Relaxed structures from a DFT study of the fcc Rh(111) / 7 atomic planes of bcc W(110) / fcc Rh(111) junction

They can include metastable forms and reference structures, such as a clean host or a free molecule. Learned potentials proposed many of the starting structures, and made any amorphous part.

The stack (Rh60W35), relaxed in r2SCAN under constraints:
95
Lattice="5.335 0 0 1.3736 6.9069 0 0 0 49" pbc="T T F"
Rh 2.662 1.526 6.5
Rh 5.329 1.526 6.5
Rh 1.341 3.829 6.5
Rh 4.009 3.829 6.5
Rh 2.688 6.131 6.5
Rh 5.356 6.131 6.5
Rh 1.326 0.761 8.705
Rh 3.994 0.761 8.705
Rh 2.673 3.063 8.705
Rh 5.341 3.063 8.705
Rh 1.353 5.365 8.705
Rh 4.021 5.365 8.705
Rh 1.343 2.301 10.877
Rh 4.01 2.301 10.88
Rh 2.679 4.602 10.884
Rh 5.345 4.601 10.889
Rh 4.031 6.9 10.885
Rh 6.697 6.903 10.881
Rh 2.686 1.521 13.076
Rh 5.367 1.539 13.071
Rh 1.323 3.848 13.087
Rh 3.99 3.846 13.109
Rh 2.696 6.139 13.089
Rh 5.355 6.133 13.113
Rh 4.074 0.788 15.244
Rh 2.611 3.029 15.236
Rh 1.384 0.743 15.419
Rh 5.309 3.102 15.419
Rh 1.346 5.353 15.355
Rh 4.021 5.363 15.524
W 3.485 0.542 17.595
W 0.641 1.928 17.596
W 3.114 3.339 17.599
W 5.473 4.709 17.625
W 2.513 6.065 17.619
W 2.094 1.25 19.81
W 4.515 2.623 19.807
W 1.594 4.004 19.812
W 3.992 5.392 19.821
W 6.39 6.775 19.809
W 3.563 0.558 22.013
W 0.638 1.938 22.014
W 3.048 3.319 22.012
W 5.459 4.697 22.014
W 2.525 6.086 22.013
W 2.101 1.249 24.218
W 4.51 2.63 24.22
W 1.584 4.012 24.219
W 3.992 5.393 24.218
W 6.401 6.774 24.218
W 3.564 0.558 26.423
W 0.639 1.939 26.425
W 3.05 3.318 26.423
W 5.452 4.706 26.423
W 2.528 6.085 26.425
W 2.108 1.245 28.629
W 4.521 2.627 28.624
W 1.584 4.013 28.616
W 3.982 5.397 28.628
W 6.396 6.779 28.627
W 3.568 0.551 30.84
W 0.706 1.96 30.838
W 3.066 3.331 30.812
W 5.44 4.686 30.817
W 2.451 6.071 30.84
Rh 1.606 3.982 32.913
Rh 2.891 1.72 33.017
Rh 5.676 6.269 33.019
Rh 4.265 3.973 33.081
Rh 5.528 1.648 33.199
Rh 3.03 6.314 33.194
Rh 1.573 2.464 35.328
Rh 4.24 2.466 35.349
Rh 2.938 4.75 35.325
Rh 5.615 4.757 35.348
Rh 0.268 0.139 35.361
Rh 2.949 0.157 35.366
Rh 2.928 3.219 37.548
Rh 1.593 0.919 37.557
Rh 4.261 0.919 37.56
Rh 5.597 3.22 37.554
Rh 1.614 5.518 37.553
Rh 4.281 5.521 37.556
Rh 2.924 1.681 39.732
Rh 5.591 1.681 39.732
Rh 1.603 3.983 39.732
Rh 4.271 3.983 39.732
Rh 2.95 6.285 39.732
Rh 5.618 6.285 39.732
Rh 0.245 0.144 41.937
Rh 2.912 0.144 41.937
Rh 1.592 2.446 41.937
Rh 4.259 2.446 41.937
Rh 2.939 4.749 41.937
Rh 5.606 4.749 41.937

The stack (Rh60W35), relaxed in r2SCAN under constraints:
95
Lattice="5.335 0 0 1.3736 6.9069 0 0 0 49" pbc="T T F"
Rh 2.662 1.526 6.5
Rh 5.329 1.526 6.5
Rh 1.341 3.829 6.5
Rh 4.009 3.829 6.5
Rh 2.688 6.131 6.5
Rh 5.356 6.131 6.5
Rh 1.326 0.761 8.705
Rh 3.994 0.761 8.705
Rh 2.673 3.063 8.705
Rh 5.341 3.063 8.705
Rh 1.353 5.365 8.705
Rh 4.021 5.365 8.705
Rh 1.337 2.296 10.886
Rh 4.003 2.298 10.883
Rh 2.69 4.604 10.881
Rh 5.358 4.603 10.878
Rh 4.025 6.904 10.89
Rh 6.694 6.905 10.885
Rh 2.661 1.529 13.116
Rh 5.337 1.535 13.093
Rh 1.366 3.823 13.078
Rh 4.046 3.842 13.073
Rh 2.67 6.148 13.11
Rh 5.337 6.15 13.089
Rh 1.292 5.332 15.236
Rh 2.755 3.091 15.252
Rh 3.984 0.747 15.358
Rh 5.4 3.046 15.422
Rh 3.989 5.406 15.418
Rh 1.325 0.759 15.528
W 2.766 0.1 17.628
W 5.139 1.457 17.622
W 2.149 2.842 17.599
W 4.639 4.226 17.598
W 1.777 5.639 17.602
W 1.282 0.783 19.823
W 3.68 2.166 19.811
W 0.759 3.547 19.812
W 3.178 4.921 19.809
W 5.592 6.302 19.814
W 2.748 0.087 22.016
W 5.15 1.476 22.015
W 2.227 2.854 22.013
W 4.636 4.234 22.017
W 1.711 5.616 22.012
W 1.282 0.781 24.22
W 3.689 2.161 24.22
W 0.765 3.545 24.219
W 3.172 4.925 24.22
W 5.583 6.308 24.219
W 2.748 0.086 26.424
W 5.151 1.476 26.424
W 2.226 2.854 26.426
W 4.636 4.234 26.422
W 1.711 5.615 26.426
W 1.282 0.781 28.616
W 3.679 2.167 28.626
W 0.758 3.548 28.628
W 3.178 4.922 28.629
W 5.591 6.303 28.626
W 2.761 0.102 30.817
W 5.135 1.457 30.81
W 2.154 2.836 30.838
W 4.636 4.236 30.841
W 1.782 5.634 30.838
Rh 1.263 0.77 32.911
Rh 5.319 3.034 33.015
Rh 3.906 5.394 33.019
Rh 3.946 0.775 33.081
Rh 2.686 3.097 33.197
Rh 1.224 5.336 33.193
Rh 1.303 2.285 35.325
Rh 3.97 6.9 35.347
Rh 6.647 6.902 35.323
Rh 3.973 2.281 35.351
Rh 2.61 4.607 35.359
Rh 5.261 4.593 35.366
Rh 5.284 1.528 37.548
Rh 2.615 1.528 37.554
Rh 1.284 3.828 37.556
Rh 3.951 3.829 37.56
Rh 2.637 6.136 37.552
Rh 5.305 6.134 37.556
Rh 1.273 0.765 39.733
Rh 3.941 0.765 39.733
Rh 2.62 3.067 39.733
Rh 5.288 3.067 39.733
Rh 1.3 5.37 39.733
Rh 3.967 5.37 39.733
Rh 2.605 -0.001 41.938
Rh 5.273 -0.001 41.938
Rh 1.285 2.302 41.938
Rh 3.952 2.302 41.938
Rh 2.632 4.604 41.938
Rh 5.299 4.604 41.938

The stack (Rh60W35), relaxed in r2SCAN under constraints:
95
Lattice="5.335 0 0 1.3736 6.9069 0 0 0 49" pbc="T T F"
Rh 2.662 1.526 6.5
Rh 5.329 1.526 6.5
Rh 1.341 3.829 6.5
Rh 4.009 3.829 6.5
Rh 2.688 6.131 6.5
Rh 5.356 6.131 6.5
Rh 1.326 0.761 8.705
Rh 3.994 0.761 8.705
Rh 2.673 3.063 8.705
Rh 5.341 3.063 8.705
Rh 1.353 5.365 8.705
Rh 4.021 5.365 8.705
Rh 2.664 0 10.878
Rh 5.331 0 10.882
Rh 1.331 2.301 10.889
Rh 4 2.301 10.885
Rh 2.683 4.601 10.883
Rh 5.351 4.599 10.888
Rh 2.642 1.548 13.085
Rh 5.314 1.544 13.11
Rh 1.341 3.836 13.119
Rh 4.017 3.837 13.096
Rh 2.727 6.142 13.073
Rh 5.379 6.127 13.08
Rh 3.935 0.736 15.229
Rh 1.432 5.402 15.26
Rh 1.301 0.794 15.417
Rh 2.659 3.048 15.36
Rh 4.085 5.341 15.429
Rh 5.345 3.06 15.528
W 4.405 0.962 17.6
W 1.428 2.341 17.631
W 3.805 3.697 17.623
W 6.154 5.075 17.604
W 3.293 6.465 17.601
W 0.468 0.251 19.813
W 2.883 1.632 19.814
W 5.28 3.018 19.825
W 2.345 4.402 19.815
W 4.757 5.785 19.812
W 4.336 0.944 22.015
W 1.412 2.323 22.018
W 3.814 3.712 22.016
W 6.225 5.09 22.016
W 3.299 6.472 22.017
W 0.463 0.255 24.223
W 2.873 1.637 24.222
W 5.28 3.017 24.221
W 2.354 4.399 24.22
W 4.763 5.78 24.221
W 4.339 0.942 26.427
W 1.406 2.331 26.425
W 3.817 3.709 26.428
W 6.227 5.089 26.425
W 3.301 6.47 26.427
W 0.473 0.251 28.628
W 2.872 1.635 28.617
W 5.27 3.021 28.627
W 2.349 4.402 28.631
W 4.769 5.775 28.629
W 4.347 0.957 30.818
W 1.388 2.314 30.811
W 3.751 3.686 30.841
W 6.23 5.097 30.841
W 3.375 6.481 30.839
Rh 2.802 1.616 32.913
Rh 1.507 3.88 33.026
Rh 5.433 6.24 33.012
Rh 5.484 1.63 33.081
Rh 4.206 3.944 33.213
Rh 2.746 6.186 33.18
Rh 1.468 0.843 35.322
Rh 4.127 0.84 35.345
Rh 2.829 3.134 35.332
Rh 5.5 3.131 35.355
Rh 1.455 5.441 35.368
Rh 4.136 5.459 35.361
Rh 0.126 0.078 37.557
Rh 2.793 0.08 37.553
Rh 1.478 2.378 37.551
Rh 4.144 2.377 37.556
Rh 2.813 4.679 37.559
Rh 5.48 4.679 37.563
Rh 2.804 1.616 39.735
Rh 5.471 1.616 39.735
Rh 1.483 3.918 39.735
Rh 4.151 3.918 39.735
Rh 2.83 6.22 39.735
Rh 5.498 6.22 39.735
Rh 1.469 0.85 41.94
Rh 4.136 0.85 41.94
Rh 2.816 3.152 41.94
Rh 5.483 3.152 41.94
Rh 1.495 5.455 41.94
Rh 4.163 5.455 41.94

The stack (Rh60W35), relaxed in r2SCAN under constraints:
95
Lattice="5.335 0 0 1.3736 6.9069 0 0 0 49" pbc="T T F"
Rh 2.662 1.526 6.5
Rh 5.329 1.526 6.5
Rh 1.341 3.829 6.5
Rh 4.009 3.829 6.5
Rh 2.688 6.131 6.5
Rh 5.356 6.131 6.5
Rh 1.326 0.761 8.705
Rh 3.994 0.761 8.705
Rh 2.673 3.063 8.705
Rh 5.341 3.063 8.705
Rh 1.353 5.365 8.705
Rh 4.021 5.365 8.705
Rh 1.337 2.297 10.886
Rh 4.004 2.298 10.882
Rh 2.69 4.604 10.882
Rh 5.357 4.604 10.878
Rh 4.024 6.905 10.89
Rh 6.693 6.904 10.884
Rh 2.661 1.531 13.116
Rh 5.339 1.531 13.091
Rh 1.362 3.826 13.08
Rh 4.047 3.838 13.072
Rh 2.67 6.146 13.114
Rh 5.334 6.152 13.087
Rh 2.746 3.099 15.245
Rh 1.285 5.337 15.244
Rh 3.99 0.752 15.359
Rh 5.404 3.033 15.419
Rh 3.991 5.393 15.425
Rh 1.344 0.753 15.527
W 2.812 0.043 17.63
W 5.187 1.398 17.622
W 2.21 2.768 17.603
W 4.684 4.173 17.599
W 1.837 5.565 17.6
W 1.332 0.717 19.824
W 3.732 2.103 19.815
W 0.81 3.484 19.81
W 3.231 4.857 19.812
W 5.645 6.239 19.813
W 2.799 0.023 22.016
W 5.202 1.412 22.016
W 2.278 2.79 22.013
W 4.687 4.171 22.017
W 1.763 5.551 22.014
W 1.334 0.717 24.219
W 3.741 2.098 24.22
W 0.817 3.481 24.221
W 3.224 4.861 24.222
W 5.633 6.243 24.22
W 2.795 0.026 26.426
W 5.205 1.408 26.424
W 2.28 2.787 26.427
W 4.691 4.167 26.424
W 1.758 5.556 26.425
W 1.329 0.721 28.631
W 3.748 2.094 28.628
W 0.828 3.476 28.626
W 3.223 4.861 28.616
W 5.624 6.246 28.626
W 2.728 0.004 30.842
W 5.205 1.409 30.838
W 2.352 2.803 30.847
W 4.704 4.183 30.808
W 1.743 5.54 30.819
Rh 3.227 4.886 32.903
Rh 0.575 0.262 33.011
Rh 4.495 2.617 33
Rh 5.876 4.887 33.069
Rh 3.251 0.323 33.202
Rh 1.794 2.565 33.2
Rh 3.173 3.378 35.327
Rh 4.551 5.664 35.331
Rh 1.867 1.052 35.371
Rh 4.56 1.071 35.374
Rh 5.83 3.385 35.357
Rh 1.889 5.667 35.354
Rh 0.522 0.299 37.566
Rh 3.19 0.303 37.572
Rh 1.862 2.604 37.564
Rh 4.527 2.607 37.554
Rh 3.213 4.907 37.552
Rh 5.878 4.907 37.564
Rh 0.53 1.839 39.738
Rh 3.197 1.839 39.738
Rh 1.877 4.141 39.738
Rh 4.544 4.141 39.738
Rh 3.224 6.444 39.738
Rh 5.891 6.444 39.738
Rh 1.862 1.073 41.943
Rh 4.529 1.073 41.943
Rh 3.209 3.376 41.943
Rh 5.876 3.376 41.943
Rh 1.888 5.678 41.943
Rh 4.556 5.678 41.943

The stack (Rh60W35), relaxed in r2SCAN under constraints:
95
Lattice="5.335 0 0 1.3736 6.9069 0 0 0 49" pbc="T T F"
Rh 2.662 1.526 6.5
Rh 5.329 1.526 6.5
Rh 1.341 3.829 6.5
Rh 4.009 3.829 6.5
Rh 2.688 6.131 6.5
Rh 5.356 6.131 6.5
Rh 1.326 0.761 8.705
Rh 3.994 0.761 8.705
Rh 2.673 3.063 8.705
Rh 5.341 3.063 8.705
Rh 1.353 5.365 8.705
Rh 4.021 5.365 8.705
Rh 1.343 2.295 10.889
Rh 4.008 2.298 10.879
Rh 2.681 4.599 10.872
Rh 5.349 4.603 10.878
Rh 4.031 6.902 10.891
Rh 6.701 6.902 10.88
Rh 2.697 1.524 13.114
Rh 5.376 1.518 13.086
Rh 1.31 3.831 13.07
Rh 4.002 3.852 13.073
Rh 2.694 6.145 13.114
Rh 5.356 6.142 13.092
Rh 4.075 2.338 15.239
Rh 2.617 4.581 15.248
Rh 5.334 0.019 15.376
Rh 1.376 2.284 15.441
Rh 5.295 4.639 15.436
Rh 2.649 0.015 15.541
W 1.189 0.719 17.637
W 3.544 2.096 17.596
W 6.025 3.494 17.606
W 3.168 4.894 17.603
W 5.523 6.268 17.626
W 2.671 0.04 19.829
W 5.066 1.426 19.819
W 2.147 2.808 19.816
W 4.566 4.18 19.814
W 1.644 5.562 19.818
W 1.204 0.735 22.021
W 3.614 2.114 22.018
W 6.024 3.493 22.021
W 3.099 4.875 22.019
W 5.51 6.252 22.02
W 2.67 0.041 24.224
W 5.078 1.421 24.224
W 2.153 2.804 24.225
W 4.561 4.184 24.226
W 1.635 5.566 24.225
W 1.207 0.731 26.428
W 3.617 2.112 26.431
W 6.028 3.489 26.428
W 3.095 4.879 26.429
W 5.505 6.258 26.43
W 2.665 0.045 28.633
W 5.084 1.418 28.634
W 2.162 2.799 28.63
W 4.562 4.185 28.62
W 1.623 5.569 28.63
W 1.205 0.73 30.842
W 3.686 2.133 30.847
W 0.709 3.505 30.823
W 3.082 4.862 30.812
W 5.435 6.241 30.85
Rh 4.564 4.172 32.907
Rh 0.508 1.888 33.016
Rh 3.296 6.441 33.002
Rh 1.913 4.172 33.073
Rh 3.165 1.831 33.208
Rh 5.996 6.496 33.202
Rh 3.239 3.396 35.336
Rh 4.617 5.681 35.331
Rh 1.856 1.081 35.377
Rh 4.549 1.1 35.375
Rh 5.901 3.392 35.358
Rh 1.96 5.675 35.36
Rh 3.227 1.849 37.576
Rh 0.56 1.853 37.57
Rh 1.912 4.152 37.568
Rh 4.577 4.152 37.557
Rh 3.263 6.452 37.558
Rh 5.928 6.455 37.568
Rh 0.552 0.313 39.742
Rh 3.22 0.313 39.742
Rh 1.899 2.615 39.742
Rh 4.567 2.615 39.742
Rh 3.246 4.918 39.742
Rh 5.914 4.918 39.742
Rh 1.887 1.079 41.947
Rh 4.555 1.079 41.947
Rh 3.234 3.381 41.947
Rh 5.902 3.381 41.947
Rh 1.914 5.683 41.947
Rh 4.581 5.683 41.947

The stack (Rh59W35), relaxed in r2SCAN under constraints:
94
Lattice="5.335 0 0 1.3736 6.9069 0 0 0 49" pbc="T T F"
Rh 2.662 1.526 6.5
Rh 5.329 1.526 6.5
Rh 1.341 3.829 6.5
Rh 4.009 3.829 6.5
Rh 2.688 6.131 6.5
Rh 5.356 6.131 6.5
Rh 1.326 0.761 8.705
Rh 3.994 0.761 8.705
Rh 2.673 3.063 8.705
Rh 5.341 3.063 8.705
Rh 1.353 5.365 8.705
Rh 4.021 5.365 8.705
Rh 2.669 0 10.884
Rh 1.326 2.301 10.892
Rh 3.994 2.307 10.883
Rh 2.682 4.603 10.896
Rh 5.357 4.596 10.884
Rh 6.699 6.901 10.869
Rh 5.295 1.505 13.033
Rh 2.705 6.151 13.032
Rh 2.654 1.543 13.132
Rh 4.036 3.856 13.089
Rh 5.384 6.119 13.094
Rh 1.374 3.806 13.166
Rh 3.586 0.469 15.414
Rh 0.715 1.862 15.421
Rh 3.1 3.121 15.404
Rh 5.389 4.668 15.368
Rh 2.534 5.877 15.496
W 1.941 0.743 17.414
W 4.376 2.125 17.412
W 1.434 3.542 17.384
W 3.848 4.88 17.446
W 6.232 6.284 17.432
W 3.406 0.069 19.624
W 0.491 1.451 19.621
W 2.89 2.826 19.615
W 5.307 4.204 19.624
W 2.374 5.588 19.624
W 1.95 0.761 21.825
W 4.359 2.143 21.827
W 1.435 3.525 21.825
W 3.843 4.905 21.826
W 6.251 6.289 21.826
W 3.414 0.071 24.03
W 0.488 1.454 24.029
W 2.897 2.834 24.028
W 5.306 4.217 24.03
W 2.379 5.598 24.031
W 1.951 0.766 26.238
W 4.361 2.146 26.235
W 1.435 3.526 26.237
W 3.846 4.905 26.235
W 6.248 6.294 26.236
W 3.405 0.079 28.437
W 0.484 1.46 28.44
W 2.904 2.833 28.44
W 5.318 4.215 28.436
W 2.38 5.601 28.427
W 1.879 0.749 30.649
W 4.363 2.145 30.65
W 1.508 3.546 30.648
W 3.862 4.923 30.62
W 6.235 6.278 30.627
Rh 2.395 5.599 32.72
Rh 5.086 0.976 32.829
Rh 3.674 3.335 32.824
Rh 5.049 5.594 32.892
Rh 2.435 1.03 33.004
Rh 0.972 3.27 33.005
Rh 2.355 4.083 35.135
Rh 3.72 6.372 35.134
Rh 1.049 1.761 35.169
Rh 3.732 1.776 35.176
Rh 5.021 4.087 35.16
Rh 6.397 6.375 35.158
Rh 1.022 0.232 37.362
Rh 3.689 0.234 37.366
Rh 2.375 2.54 37.366
Rh 5.043 2.54 37.37
Rh 1.044 4.84 37.364
Rh 3.71 4.84 37.358
Rh 2.359 0.999 39.543
Rh 5.027 0.999 39.543
Rh 1.039 3.301 39.543
Rh 3.706 3.301 39.543
Rh 2.386 5.603 39.543
Rh 5.053 5.603 39.543
Rh 1.027 1.764 41.748
Rh 3.694 1.764 41.748
Rh 2.374 4.067 41.748
Rh 5.041 4.067 41.748
Rh 3.721 6.369 41.748
Rh 6.388 6.369 41.748

The stack (Rh58W35), relaxed in r2SCAN under constraints:
93
Lattice="5.335 0 0 1.3736 6.9069 0 0 0 49" pbc="T T F"
Rh 2.662 1.526 6.5
Rh 5.329 1.526 6.5
Rh 1.341 3.829 6.5
Rh 4.009 3.829 6.5
Rh 2.688 6.131 6.5
Rh 5.356 6.131 6.5
Rh 1.326 0.761 8.705
Rh 3.994 0.761 8.705
Rh 2.673 3.063 8.705
Rh 5.341 3.063 8.705
Rh 1.353 5.365 8.705
Rh 4.021 5.365 8.705
Rh 2.66 0.001 10.883
Rh 1.328 2.299 10.894
Rh 3.995 2.306 10.899
Rh 2.684 4.596 10.886
Rh 5.363 4.597 10.883
Rh 6.695 6.906 10.866
Rh 2.691 6.133 13.009
Rh 5.293 1.508 13.072
Rh 4.048 3.869 13.077
Rh 5.371 6.137 13.086
Rh 2.648 1.531 13.153
Rh 1.382 3.803 13.154
Rh 3.944 0.635 15.376
Rh 0.94 2.106 15.383
Rh 5.65 4.852 15.4
Rh 3.317 3.304 15.453
Rh 2.806 6.159 15.487
W 2.219 0.976 17.38
W 4.645 2.334 17.417
W 1.681 3.751 17.414
W 4.089 5.095 17.441
W 6.499 6.484 17.438
W 3.667 0.282 19.619
W 0.756 1.659 19.618
W 3.153 3.036 19.618
W 5.561 4.417 19.627
W 2.637 5.807 19.625
W 2.212 0.975 21.824
W 4.621 2.356 21.825
W 1.696 3.739 21.824
W 4.104 5.119 21.825
W 6.51 6.502 21.825
W 3.676 0.286 24.03
W 0.75 1.669 24.029
W 3.159 3.049 24.03
W 5.567 4.43 24.032
W 2.641 5.812 24.031
W 2.214 0.981 26.235
W 4.621 2.36 26.236
W 1.696 3.743 26.236
W 4.105 5.124 26.236
W 6.516 6.504 26.235
W 3.681 0.291 28.433
W 0.755 1.681 28.434
W 3.165 3.064 28.444
W 5.562 4.441 28.443
W 2.65 5.817 28.441
W 2.232 1.007 30.617
W 4.638 2.347 30.647
W 1.673 3.764 30.644
W 6.528 6.519 30.623
W 4.096 5.126 30.678
Rh 2.994 2.788 32.606
Rh 4.89 6.856 32.569
Rh 0.677 1.238 32.658
Rh 5.361 4.002 32.678
Rh 2.381 5.462 32.684
Rh 4.962 2.281 34.887
Rh 3.696 4.549 34.917
Rh 2.285 2.209 34.981
Rh 1.042 4.569 34.987
Rh 2.338 6.863 34.977
Rh 5.013 6.856 35.046
Rh 2.306 0.713 37.193
Rh 4.976 0.726 37.169
Rh 0.983 3.02 37.159
Rh 3.646 3.022 37.157
Rh 2.347 5.321 37.181
Rh 5.01 5.315 37.176
Rh 0.978 1.479 39.352
Rh 3.645 1.479 39.352
Rh 2.325 3.781 39.352
Rh 4.992 3.781 39.352
Rh 3.672 6.083 39.352
Rh 6.339 6.083 39.352
Rh 2.313 2.245 41.558
Rh 4.981 2.245 41.558
Rh 0.993 4.547 41.558
Rh 3.66 4.547 41.558
Rh 2.34 6.849 41.558
Rh 5.007 6.849 41.558

One of the parted halves (Rh30W35), relaxed in r2SCAN with the first 12 atoms held:
65
Lattice="5.335 0 0 1.3736 6.9069 0 0 0 49" pbc="T T F"
Rh 2.662 1.526 6.5
Rh 5.329 1.526 6.5
Rh 1.341 3.829 6.5
Rh 4.009 3.829 6.5
Rh 2.688 6.131 6.5
Rh 5.356 6.131 6.5
Rh 1.326 0.761 8.705
Rh 3.994 0.761 8.705
Rh 2.673 3.063 8.705
Rh 5.341 3.063 8.705
Rh 1.353 5.365 8.705
Rh 4.021 5.365 8.705
Rh 1.343 2.303 10.878
Rh 4.011 2.303 10.881
Rh 2.68 4.603 10.884
Rh 5.346 4.602 10.89
Rh 4.032 6.902 10.884
Rh 6.698 6.904 10.881
Rh 2.687 1.525 13.077
Rh 5.369 1.543 13.072
Rh 3.991 3.849 13.112
Rh 1.325 3.851 13.091
Rh 2.7 6.141 13.087
Rh 5.357 6.134 13.111
Rh 4.075 0.792 15.238
Rh 2.61 3.032 15.246
Rh 1.386 0.75 15.413
Rh 5.309 3.109 15.424
Rh 1.355 5.363 15.354
Rh 4.029 5.368 15.524
W 3.524 0.567 17.595
W 0.685 1.957 17.596
W 3.153 3.365 17.602
W 5.511 4.735 17.624
W 2.55 6.09 17.62
W 2.134 1.275 19.809
W 4.555 2.649 19.806
W 1.633 4.031 19.812
W 4.031 5.418 19.82
W 6.429 6.802 19.808
W 3.603 0.583 22.013
W 0.678 1.963 22.016
W 3.088 3.344 22.013
W 5.498 4.722 22.015
W 2.565 6.111 22.015
W 2.142 1.274 24.218
W 4.55 2.654 24.218
W 1.624 4.036 24.217
W 4.033 5.418 24.217
W 6.441 6.798 24.217
W 3.605 0.583 26.426
W 0.679 1.965 26.425
W 3.088 3.346 26.426
W 5.496 4.727 26.426
W 2.571 6.109 26.425
W 2.143 1.274 28.642
W 4.551 2.656 28.642
W 1.625 4.037 28.642
W 4.034 5.418 28.642
W 6.443 6.8 28.642
W 3.606 0.584 30.76
W 0.68 1.965 30.761
W 3.089 3.345 30.76
W 5.498 4.728 30.76
W 2.571 6.108 30.76

One of the parted halves (Rh30), relaxed in r2SCAN with the first 12 atoms held:
30
Lattice="5.335 0 0 1.3736 6.9069 0 0 0 49" pbc="T T F"
Rh 2.924 1.681 39.732
Rh 5.591 1.681 39.732
Rh 1.603 3.983 39.732
Rh 4.271 3.983 39.732
Rh 2.95 6.285 39.732
Rh 5.618 6.285 39.732
Rh 0.245 0.144 41.937
Rh 2.912 0.144 41.937
Rh 1.592 2.446 41.937
Rh 4.259 2.446 41.937
Rh 2.939 4.749 41.937
Rh 5.606 4.749 41.937
Rh 2.937 1.688 33.167
Rh 5.604 1.689 33.167
Rh 1.617 3.99 33.168
Rh 4.284 3.99 33.168
Rh 2.964 6.292 33.168
Rh 5.631 6.292 33.167
Rh 0.255 0.152 35.333
Rh 2.923 0.152 35.332
Rh 1.602 2.454 35.333
Rh 4.27 2.454 35.333
Rh 2.949 4.757 35.334
Rh 5.616 4.756 35.331
Rh 1.589 0.916 37.534
Rh 4.257 0.916 37.535
Rh 2.937 3.219 37.535
Rh 5.604 3.219 37.534
Rh 1.616 5.521 37.535
Rh 4.283 5.52 37.534
